Relaxed point defects in PbSr4O5 (I4)

Each is one defect in a periodic cell, named by the atoms that it adds and removes. Nearby atoms may have rearranged, and its site needn't be the most stable one. Unless it was free, the lattice is the bulk crystal's, which may come from another functional.

Pb in place of one O atom (O24Pb6Sr20, charge -5, atomic moments summing to 0.5 μB), loosely relaxed in r2SCAN:
50
Lattice="0 8.1496 -5.2186 8.1496 0 -5.2186 -4.0748 -4.0748 -7.8279" pbc="T T T"
Pb 4.077 4.071 -16.042
Sr 1.275 3.107 -15.548
Pb 4.155 4.103 -13.243
Sr 2.363 1.022 -13.06
O 5.044 1.383 -12.969
O 1.266 3.229 -12.984
Sr -1.147 2.581 -12.868
O 3.063 -1.113 -12.738
Sr 4.909 1.747 -10.491
Sr 3.194 6.483 -10.455
O 0.767 -2.469 -10.375
O 5.709 -0.693 -10.35
Pb -0.009 0.021 -10.42
O 2.525 1.048 -10.352
Sr 1.656 3.275 -10.447
O 0.969 5.594 -10.366
Sr 3.121 -1.274 -10.337
O -2.531 -1.054 -10.334
Sr -3.132 1.263 -10.269
O -0.756 2.465 -10.327
Sr -1.324 5.079 -10.34
Sr 6.653 5.052 -10.345
O 5.38 7.151 -10.259
O 4.119 4.061 -10.111
O 0.109 0.065 -8.134
Sr 0.97 -2.441 -7.867
Sr 7.284 2.396 -7.857
O 3.237 -1.321 -7.781
Sr 5.68 -0.845 -7.793
O 4.914 1.613 -7.841
Sr -0.857 2.443 -7.834
O 1.5 3.21 -7.764
Pb 4.121 4.004 -7.767
O 6.503 4.788 -7.762
O -1.459 4.941 -7.782
O 3.079 6.561 -7.754
Sr -2.649 -1.085 -7.71
Sr 2.463 0.934 -7.745
Sr 0.878 5.654 -7.747
O -1.233 -3.047 -7.615
Pb -0.103 0.083 -5.373
O 2.632 0.787 -5.172
O -0.838 2.412 -5.225
Sr 1.763 3.09 -5.197
O 4.096 4.036 -5.225
Sr 5.143 1.538 -5.102
O 0.952 5.165 -4.866
O -0.002 -0.02 -3.23
Sr 2.434 0.794 -2.584
Pb -0.063 -0.023 -0.679

Pb in place of one Sr atom (O25Pb6Sr19, charge +2), loosely relaxed in r2SCAN:
50
Lattice="0 8.1496 -5.2186 8.1496 0 -5.2186 -4.0748 -4.0748 -7.8279" pbc="T T T"
Sr 1.642 3.259 -15.619
O 4.069 4.091 -15.241
O 3.266 -1.59 -13.051
Sr 2.469 0.85 -13.062
O 4.749 1.966 -13.047
Sr -0.833 2.442 -13.035
O 1.747 3.316 -13.026
Pb 4.074 4.101 -13.035
O 4.059 4.105 -10.873
O -0.835 2.538 -10.451
Pb 8.075 8.05 -10.542
O 0.884 -2.454 -10.409
Sr 3.301 -1.638 -10.444
O -2.576 -0.896 -10.352
Pb 0.145 -0.018 -10.364
O 2.482 0.796 -10.398
Sr -3.223 1.612 -10.412
Sr 4.902 1.611 -10.437
Sr 1.625 3.248 -10.409
Sr -1.633 4.916 -10.418
Sr 6.498 4.856 -10.417
O 0.825 5.675 -10.369
Sr 3.237 6.53 -10.379
O 5.75 7.33 -10.403
O 5.731 -0.806 -10.249
O 0.152 0.003 -8.094
Pb -2.465 -0.965 -7.952
O -1.554 -3.127 -7.856
Sr 0.858 -2.415 -7.811
O 3.326 -1.825 -7.807
Sr 5.667 -0.852 -7.769
Sr 2.475 0.874 -7.77
O 4.899 1.572 -7.799
Sr -0.858 2.378 -7.832
Sr 7.274 2.434 -7.813
O 1.525 3.205 -7.772
Pb 4.103 4.095 -7.792
O -1.784 4.831 -7.81
O 6.552 4.907 -7.807
Sr 0.842 5.642 -7.801
O 3.238 6.573 -7.778
O 4.091 4.122 -5.581
O 2.572 0.837 -5.19
Sr 4.922 1.665 -5.211
O -0.855 2.448 -5.191
Sr 1.624 3.206 -5.206
O 0.817 5.668 -5.217
Pb -0.098 -0.047 -5.127
Sr 2.474 0.837 -2.611
O -0.027 -0.064 -2.504
